Relaxed surfaces of KBa3ZnTa3N8 (P21/c)

Miller indices refer to the conventional cell with roughly a = 5.9 Å, b = 11.9 Å, c = 16.3 Å, beta = 90.8°. A slab's termination, or an adsorbate's site, needn't be the most stable one. Unless it was free, the lattice is the bulk crystal's, which may come from another functional.

A (001) slab (12 Ba, 4 K, 32 N, 12 Ta and 4 Zn atoms), relaxed in r2SCAN with the first 32 atoms held:
64
Lattice="5.9296 0 0 0 11.9212 0 0 0 32.5184" pbc="T T F"
N 2.202 6.342 12.514
K 1.571 2.926 12.768
Ta 4.075 5.791 12.826
N 0.453 11.883 13.171
N 4.118 3.914 13.321
Ta 4.433 11.85 13.436
Ba 0.938 9.013 13.744
N 4.078 10.115 14.06
N 4.858 6.858 14.175
N 4.101 1.096 14.977
Ta 4.346 3.074 15.108
Ba 1.252 5.696 15.125
Zn 4.023 8.386 15.113
Ba 1.354 0.988 15.638
N 0.166 3.305 15.757
N 2.292 8.163 16.084
N 3.157 3.758 16.434
N 5.284 8.616 16.762
Ba 4.096 10.934 16.88
Zn 1.426 3.535 17.405
Ba 4.198 6.225 17.393
Ta 1.103 8.847 17.411
N 1.348 10.825 17.542
N 0.591 5.063 18.343
N 1.371 1.807 18.459
Ba 4.511 2.908 18.774
Ta 1.017 0.071 19.083
N 1.332 8.007 19.198
N 4.997 0.038 19.347
Ta 1.375 6.13 19.693
K 3.879 8.995 19.75
N 3.248 5.579 20.004
Ba 3.729 7.532 7.897
N 2.26 9.599 8.024
Ba 3.995 11.301 8.8
N 5.163 9.205 8.968
Ta 1.084 9.041 9.368
N 1.639 7.151 9.542
Zn 1.391 2.457 9.714
N 0.585 0.894 10.06
N 1.883 4.097 10.257
Ba 4.446 3.028 10.841
Ta 1.238 5.842 10.857
N 1.556 9.961 11.089
N 5.241 5.748 11.238
K 3.952 8.721 11.446
Ta 1.478 11.805 11.496
N 3.305 0.515 11.871
N 2.145 11.406 20.647
Ta 3.972 0.117 21.022
K 1.498 3.201 21.072
N 0.208 6.173 21.281
N 3.894 1.961 21.429
Ta 4.211 6.079 21.661
Ba 1.003 8.893 21.678
N 3.566 7.825 22.262
N 4.865 11.028 22.458
Zn 4.059 9.464 22.805
N 3.811 4.77 22.977
Ta 4.365 2.88 23.15
N 0.287 2.716 23.551
Ba 1.455 0.62 23.718
N 3.19 2.322 24.495
Ba 1.721 4.389 24.621

A (001) slab (12 Ba, 4 K, 32 N, 12 Ta and 4 Zn atoms), relaxed in r2SCAN with the first 40 atoms held:
64
Lattice="5.9296 0 0 0 11.9212 0 0 0 34.4606" pbc="T T F"
N 4.997 0.038 12.134
Ta 1.375 6.13 12.48
K 3.879 8.995 12.537
N 3.248 5.579 12.791
N 2.082 11.54 13.485
K 1.451 3.034 13.739
Ta 3.955 0.169 13.797
N 0.333 5.998 14.142
N 3.998 2.047 14.292
Ta 4.313 6.032 14.407
Ba 0.818 8.869 14.715
N 3.958 7.767 15.031
N 4.738 11.024 15.146
N 3.981 4.864 15.948
Ba 1.132 0.264 16.097
Ta 4.226 2.886 16.079
Zn 3.903 9.495 16.084
Ba 1.234 4.973 16.609
N 0.046 2.656 16.728
N 2.172 9.718 17.055
N 3.037 2.203 17.405
N 5.164 9.265 17.733
Ba 3.976 6.948 17.851
Zn 1.306 2.426 18.376
Ta 0.983 9.035 18.382
Ba 4.078 11.657 18.364
N 1.228 7.057 18.513
N 0.471 0.897 19.314
N 1.251 4.154 19.43
Ba 4.391 3.052 19.745
Ta 0.897 5.889 20.054
N 1.212 9.875 20.169
N 4.877 5.923 20.319
K 3.759 8.887 20.721
Ta 1.254 11.752 20.664
N 3.128 0.382 20.975
N 1.962 6.342 21.67
K 1.331 2.926 21.923
Ta 3.835 5.791 21.981
N 0.213 11.883 22.326
N 1.715 7.717 8.946
Ba 0.154 5.79 9.046
Zn 3.412 8.197 9.246
N 4.931 8.927 9.787
Ba 3.885 11.626 9.851
Ta 0.849 8.862 10.296
N 1.592 10.635 10.455
N 1.954 1.548 11.201
N 0.575 4.963 11.23
Ba 4.223 3.261 11.812
Ta 1.107 0.031 11.85
N 1.128 8.026 12.018
N 4.081 3.895 22.443
Ba 0.986 8.66 22.649
Ta 4.102 11.89 22.61
N 4.634 6.958 23.231
N 3.255 10.374 23.259
N 3.617 1.287 24.006
Ta 4.36 3.059 24.165
Ba 1.325 0.295 24.61
N 0.278 2.995 24.674
Zn 1.798 3.724 25.214
Ba 5.055 6.131 25.414
N 3.494 4.204 25.515

A (011) slab (24 Ba, 8 K, 64 N, 24 Ta and 8 Zn atoms), relaxed in r2SCAN with the first 72 atoms held:
128
Lattice="5.9296 0 0 0.2401 20.2494 0 0 0 34.9212" pbc="T T F"
Ba 4.336 12.953 12.21
K 4.119 9.492 12.332
N 1.491 1.07 12.477
N 1.589 12.354 12.511
N 4.198 6.753 12.808
N 4.341 15.719 12.773
K 1.811 18.581 12.953
Ba 1.594 15.12 13.075
Ba 1.058 7.657 13.513
Ba 4.216 3.991 13.806
N 4.358 18.716 14.076
Ta 1.137 1.587 14.247
N 1.469 3.52 14.284
N 5.117 1.393 14.43
Ta 1.257 11.796 14.362
Ta 4.586 16.777 14.45
N 5.237 11.562 14.491
Zn 4.143 6.919 14.825
N 2.322 10.223 14.947
N 0.406 16.388 15.018
Ta 4.315 20.221 15.302
N 1.611 13.322 15.398
N 4.978 8.577 15.508
N 2.202 0.548 15.564
N 5.404 5.451 15.61
N 2.412 6.265 15.577
Ta 4.195 10.296 15.576
Ta 1.223 4.791 15.805
N 3.397 16.107 15.783
Zn 1.666 15.191 16.175
Ba 4.751 13.716 16.474
Ba 1.492 18.306 16.58
Ba 1.372 8.493 17.007
N 5.098 19.758 16.959
K 3.999 2.813 17.063
N 4.238 11.001 17.385
N 1.452 3.841 17.536
Ba 4.318 6.349 17.915
K 1.691 12.029 17.858
N 0.831 15.333 17.962
Ba 4.438 16.785 18.342
Ba 0.938 1.126 18.447
Zn 4.263 19.9 18.747
Ta 4.466 10.051 19.116
N 2.532 18.984 19.138
Ta 1.495 4.546 19.345
N 3.277 8.576 19.344
N 0.286 9.39 19.312
N 0.711 6.264 19.413
N 3.488 14.294 19.357
N 4.078 1.52 19.523
Ta 1.615 14.87 19.619
N 5.524 18.703 19.903
N 3.368 4.618 19.974
Zn 1.546 7.922 20.096
N 0.453 3.279 20.43
N 0.573 13.448 20.491
Ta 1.343 18.314 20.472
Ta 4.433 3.046 20.559
N 4.221 11.321 20.638
Ta 4.553 13.254 20.674
N 1.572 16.375 20.845
Ba 1.474 10.851 21.115
Ba 4.631 7.185 21.408
Ba 4.336 19.971 21.846
K 4.119 16.51 21.968
N 1.491 8.088 22.113
N 1.589 19.372 22.148
N 4.101 2.487 22.41
N 4.198 13.772 22.444
K 1.571 5.35 22.589
Ba 1.354 1.889 22.711
K 5.001 6.399 7.695
N 1.358 17.319 8.076
Ba 5.15 18.84 8.148
N 0.892 8.095 8.232
Ba 4.918 9.826 8.768
Ba 1.487 14.656 8.799
Zn 4.475 13.021 9.322
Ta 4.346 2.972 9.446
N 0.268 12.245 9.562
N 3.049 1.745 9.842
N 4.17 14.828 9.802
Ta 1.801 17.775 9.826
N 5.921 2.169 9.876
N 3.619 7.594 9.864
Ta 1.623 7.873 9.91
N 3.249 11.689 10.014
N 0.829 19.377 10.084
N 3.774 17.887 10.313
Zn 1.423 0.832 10.445
N 4.152 4.426 10.723
Ta 1.517 11.42 10.725
N 0.756 16.381 10.836
N 0.608 6.472 10.896
N 1.088 9.505 10.902
Ta 4.721 16.275 10.905
Ta 4.583 6.341 11.031
Ba 1.445 3.814 11.338
Ba 4.531 0.156 11.721
Ba 1.159 14.686 23.2
Ba 4.244 11.028 23.583
Ta 1.107 8.501 23.89
N 4.602 5.336 24.02
N 5.082 8.369 24.026
Ta 1.208 18.816 24.016
N 5.173 18.71 24.085
Ta 4.173 3.422 24.196
N 1.538 10.416 24.198
Zn 4.266 14.009 24.476
N 2.156 17.204 24.608
N 5.1 15.714 24.837
N 2.44 3.152 24.907
Ta 4.067 6.968 25.012
N 5.698 12.673 25.046
N 1.52 0.014 25.119
N 2.071 7.248 25.058
N 2.641 13.096 25.079
Ta 4.128 17.316 25.096
N 5.422 2.597 25.359
Ta 1.344 11.869 25.475
Zn 1.214 1.82 25.599
Ba 4.203 0.185 26.122
Ba 0.772 5.016 26.153
N 4.797 6.747 26.69
Ba 0.78 16.251 26.774
N 4.572 17.772 26.846
K 0.689 8.442 27.226

A (10-2) slab (36 Ba, 12 K, 96 N, 36 Ta and 12 Zn atoms), relaxed in r2SCAN with the first 80 atoms held:
192
Lattice="11.9212 0 0 0 20.0731 0 0 0 30.3042" pbc="T T F"
Ba 0.264 9.976 12.19
Ba 5.696 20.012 12.19
N 8.163 1.323 12.483
N 9.718 11.36 12.483
Ba 2.908 4.801 12.735
N 5.998 7.919 12.669
Ba 8.869 8.668 12.734
Ba 3.052 14.838 12.735
N 11.883 17.956 12.669
Ba 9.013 18.704 12.734
N 0.038 5.55 12.8
N 5.923 15.586 12.8
N 3.758 2.109 12.986
N 2.203 12.146 12.986
Ba 6.225 3.493 13.279
Ba 11.657 13.53 13.279
Ba 10.934 3.016 13.493
Ba 6.948 13.053 13.493
K 3.034 8.238 13.814
K 2.926 18.275 13.814
Zn 8.386 1.533 14.457
N 8.616 3.607 14.531
Ta 0.071 6.462 14.542
Ta 6.13 7.167 14.481
N 11.54 8.396 14.476
Zn 9.495 11.57 14.457
N 9.265 13.644 14.531
Ta 5.889 16.499 14.542
Ta 11.752 17.203 14.481
N 6.342 18.433 14.476
N 1.096 1.467 14.599
N 5.063 5.613 14.624
N 4.864 11.503 14.599
N 0.897 15.65 14.624
Ta 3.074 1.716 14.723
N 8.007 6.738 14.733
Ta 2.886 11.752 14.723
N 9.875 16.775 14.733
N 10.115 0.706 15.111
N 7.767 10.743 15.111
N 1.807 6.159 15.193
N 4.154 16.195 15.193
N 3.914 0.126 15.572
Ta 8.847 5.149 15.581
N 2.047 10.163 15.572
Ta 9.035 15.185 15.581
N 6.858 1.252 15.681
N 10.825 5.398 15.705
N 11.024 11.288 15.681
N 7.057 15.434 15.705
Ta 11.85 0.403 15.762
N 3.305 3.257 15.774
Zn 3.535 5.331 15.847
N 5.579 8.505 15.828
Ta 0.169 9.734 15.823
Ta 6.032 10.439 15.762
N 2.656 13.294 15.774
Zn 2.426 15.368 15.847
N 0.382 18.541 15.828
Ta 5.791 19.771 15.823
K 8.995 8.663 16.49
K 8.887 18.7 16.49
Ba 0.988 3.848 16.811
Ba 4.973 13.885 16.811
Ba 5.696 3.371 17.025
Ba 0.264 13.408 17.025
N 8.163 4.756 17.318
N 9.718 14.792 17.318
N 11.883 1.315 17.505
N 5.998 11.352 17.505
Ba 9.013 2.064 17.569
Ba 2.908 8.233 17.57
N 0.038 8.982 17.635
Ba 8.869 12.1 17.569
Ba 3.052 18.27 17.57
N 5.923 19.019 17.635
N 3.758 5.541 17.821
N 2.203 15.578 17.821
Ba 6.225 6.926 18.115
Ba 11.657 16.962 18.115
K 1.781 5.809 7.925
K 4.18 15.845 7.925
N 0.342 2.17 8.094
N 2.201 8.54 8.147
N 5.619 12.207 8.094
N 3.76 18.576 8.147
Ba 2.683 1.377 8.22
Ba 3.278 11.413 8.22
Ba 6.917 9.954 8.575
Ba 10.965 19.99 8.575
Ba 0.111 9.948 8.741
Ba 5.85 19.985 8.741
K 9.247 5.401 9.371
K 8.634 15.437 9.371
N 8.492 0.306 9.488
N 9.39 10.342 9.488
N 4.934 2.488 9.6
Ta 6.052 3.963 9.598
N 1.027 12.524 9.6
Ta 11.83 14 9.598
Ta 0.162 3.076 9.747
N 11.804 5.047 9.656
Ta 5.799 13.113 9.747
N 6.078 15.084 9.656
Ta 2.932 8.349 9.869
N 4.942 8.426 9.882
Zn 9.433 8.452 9.872
Ta 3.029 18.385 9.869
N 1.019 18.463 9.882
Zn 8.449 18.488 9.872
N 7.733 3.355 10.162
N 7.768 7.556 10.198
N 10.149 13.391 10.162
N 10.114 17.593 10.198
N 1.816 2.692 10.553
N 4.144 12.729 10.553
Ta 8.771 1.752 10.73
N 11.078 7.959 10.685
N 2.438 10.002 10.675
Ta 9.111 11.789 10.73
N 6.804 17.995 10.685
N 3.522 20.038 10.675
N 10.725 1.98 10.759
N 7.157 12.017 10.759
N 5.468 5.238 10.87
N 2.103 6.871 10.915
Ta 6.042 7.184 10.871
N 0.493 15.274 10.87
N 3.858 16.908 10.915
Ta 11.84 17.221 10.871
Zn 3.594 2.015 11.038
Ta 0.236 6.37 11.007
Zn 2.366 12.052 11.038
Ta 5.725 16.406 11.007
Ba 1.063 0.455 11.953
Ba 4.898 10.491 11.953
Ba 10.859 6.41 18.351
Ba 7.023 16.446 18.351
Ta 11.686 0.495 19.297
Zn 8.327 4.849 19.266
Ta 6.196 10.532 19.297
Zn 9.555 14.886 19.266
N 6.453 1.627 19.434
Ta 0.081 9.717 19.434
N 8.063 10.03 19.389
N 11.428 11.663 19.434
Ta 5.88 19.754 19.434
N 9.818 20.066 19.389
N 1.196 4.884 19.545
N 4.765 14.921 19.545
Ta 3.151 5.112 19.574
N 8.399 6.9 19.629
N 5.117 8.943 19.619
Ta 2.81 15.149 19.574
N 9.483 16.936 19.629
N 0.844 18.979 19.619
N 10.105 4.173 19.751
N 7.777 14.209 19.751
N 4.188 3.51 20.143
N 1.807 9.345 20.106
N 1.772 13.546 20.143
N 4.153 19.382 20.106
Zn 3.472 8.449 20.433
N 10.902 8.475 20.422
Ta 8.892 8.553 20.435
Zn 2.488 18.486 20.433
N 6.98 18.512 20.422
Ta 8.99 18.589 20.435
N 0.117 1.818 20.648
Ta 11.759 3.789 20.557
N 5.843 11.854 20.648
Ta 6.122 13.825 20.557
Ta 5.869 2.902 20.706
N 6.987 4.377 20.704
Ta 0.091 12.938 20.706
N 10.895 14.414 20.704
N 3.429 6.559 20.816
N 2.531 16.595 20.816
K 2.674 1.464 20.934
K 3.287 11.501 20.934
Ba 6.071 6.953 21.563
Ba 11.81 16.99 21.563
Ba 0.956 6.948 21.73
Ba 5.004 16.984 21.73
Ba 9.238 5.488 22.084
Ba 8.644 15.524 22.084
N 11.579 4.695 22.211
N 8.161 8.361 22.157
N 6.302 14.731 22.211
N 9.72 18.398 22.157
K 10.14 1.056 22.379
K 7.742 11.092 22.379

A (010) slab (12 Ba, 4 K, 32 N, 12 Ta and 4 Zn atoms), relaxed in r2SCAN with the first 22 atoms held:
64
Lattice="5.9296 0 0 0.2401 16.3684 0 0 0 27.8648" pbc="T T F"
N 5.098 2.084 11.849
Ba 4.456 7.563 11.94
N 1.709 6.902 12.048
N 4.438 10.384 12.759
N 1.812 13.43 12.999
N 2.532 0.175 13.155
Zn 4.263 1.146 13.378
N 5.764 15.866 13.608
Ta 1.583 15.217 13.839
K 4.239 4.693 13.879
Ba 1.299 10.699 13.861
Ba 1.178 2.515 14.004
Ta 1.463 7.033 14.026
K 4.359 12.877 13.986
N 5.644 7.682 14.257
Zn 4.383 9.33 14.487
N 2.653 8.359 14.71
N 1.692 5.245 14.866
N 4.318 2.2 15.106
N 1.829 15.086 15.817
Ba 4.576 15.747 15.925
N 5.218 10.268 16.015
Ta 4.481 0.775 7.907
N 0.301 0.245 8.076
K 4.627 6.268 8.442
Ba 5.015 13.362 8.415
N 3.715 15.65 8.493
Zn 1.845 15.326 8.714
N 4.197 2.239 9.051
N 1.922 6.294 9.2
Ba 1.771 8.855 9.78
N 4.56 9.372 9.925
N 1 14.142 9.949
Ba 1.375 1.535 10.403
N 3.749 12.597 10.557
Ta 4.337 3.368 10.707
N 5.462 4.957 10.674
Ta 1.456 5.433 10.769
Ta 4.823 10.906 11.01
N 0.867 11.227 11.017
Ta 1.877 12.866 11.107
N 2.536 3.801 11.289
Ba 4.607 15.334 11.342
Ba 4.487 7.15 16.523
N 2.656 11.985 16.576
N 0.747 3.043 16.848
Ta 1.757 4.682 16.758
Ta 4.703 2.722 16.855
Ta 1.576 13.617 17.095
Ta 4.457 11.552 17.158
N 5.582 13.141 17.191
N 3.629 4.413 17.308
Ba 1.495 9.719 17.462
N 4.44 1.188 17.94
N 0.88 5.957 17.916
Ba 1.651 0.67 18.084
N 2.042 14.478 18.664
N 4.317 10.423 18.814
Zn 1.725 7.142 19.151
N 3.595 7.466 19.372
K 4.747 14.453 19.423
Ba 4.895 5.178 19.45
N 0.421 8.429 19.789
Ta 4.602 8.959 19.958
